Relaxed crystal structures

YCl (R-3m), relaxed in r2SCAN+rVV10:
{"group": "R-3m", "cell": {"a": 3.726, "c": 27.547}, "sites": [["Y", "6c", 0, 0, 0.1163], ["Cl", "6c", 0, 0, 0.3873]]}

Y2GeCl2 (R-3m), relaxed in r2SCAN+rVV10:
{"group": "R-3m", "cell": {"a": 4.06, "c": 27.629}, "sites": [["Ge", "3a", 0, 0, 0], ["Y", "6c", 0, 0, 0.3917], ["Cl", "6c", 0, 0, 0.2186]]}

YTeCl (Pmmn), relaxed in r2SCAN+rVV10:
{"group": "Pmmn", "origin": 1, "cell": {"a": 4.15, "b": 6.07, "c": 7.84}, "sites": [["Y", "2a", 0, 0, 0.1563], ["Te", "2b", 0, 0.5, 0.135], ["Cl", "2b", 0, 0.5, 0.631]]}

YTeCl (Pmmn), relaxed in r2SCAN:
{"group": "Pmmn", "origin": 1, "cell": {"a": 4.18, "b": 6.104, "c": 8.103}, "sites": [["Y", "2a", 0, 0, 0.1509], ["Te", "2b", 0, 0.5, 0.1308], ["Cl", "2b", 0, 0.5, 0.6442]]}

Y2SnCl2 (R-3m), relaxed in r2SCAN+rVV10:
{"group": "R-3m", "cell": {"a": 4.183, "c": 27.995}, "sites": [["Sn", "3a", 0, 0, 0], ["Y", "6c", 0, 0, 0.3969], ["Cl", "6c", 0, 0, 0.2168]]}

Y2RuCl2 (R-3m), relaxed in r2SCAN+rVV10:
{"group": "R-3m", "cell": {"a": 3.645, "c": 30.928}, "sites": [["Ru", "3a", 0, 0, 0], ["Y", "6c", 0, 0, 0.3942], ["Cl", "6c", 0, 0, 0.215]]}

Y4SiCl6 (Pbam), relaxed in r2SCAN+rVV10:
{"group": "Pbam", "cell": {"a": 13.321, "b": 12.584, "c": 3.924}, "sites": [["Si", "2a", 0, 0, 0], ["Y", "4g", 0.1682, 0.1173, 0], ["Y", "4h", 0.9209, 0.1271, 0.5], ["Cl", "4g", 0.8436, 0.2635, 0], ["Cl", "4h", 0.0994, 0.2508, 0.5], ["Cl", "4h", 0.2569, 0.9978, 0.5]]}

Y2SiCl2 (P-3m1), relaxed in r2SCAN+rVV10:
{"group": "P-3m1", "cell": {"a": 4.048, "c": 9.183}, "sites": [["Si", "1a", 0, 0, 0], ["Y", "2d", "1/3", "2/3", 0.1759], ["Cl", "2d", "1/3", "2/3", 0.6545]]}

Y2SiCl2 (P63mc), relaxed in r2SCAN+rVV10:
{"group": "P6_3mc", "cell": {"a": 4.047, "c": 18.406}, "sites": [["Si", "2b", "1/3", "2/3", 0.25], ["Y", "2a", 0, 0, 0.3378], ["Y", "2b", "1/3", "2/3", 0.6624], ["Cl", "2a", 0, 0, 0.0774], ["Cl", "2b", "1/3", "2/3", 0.9224]]}
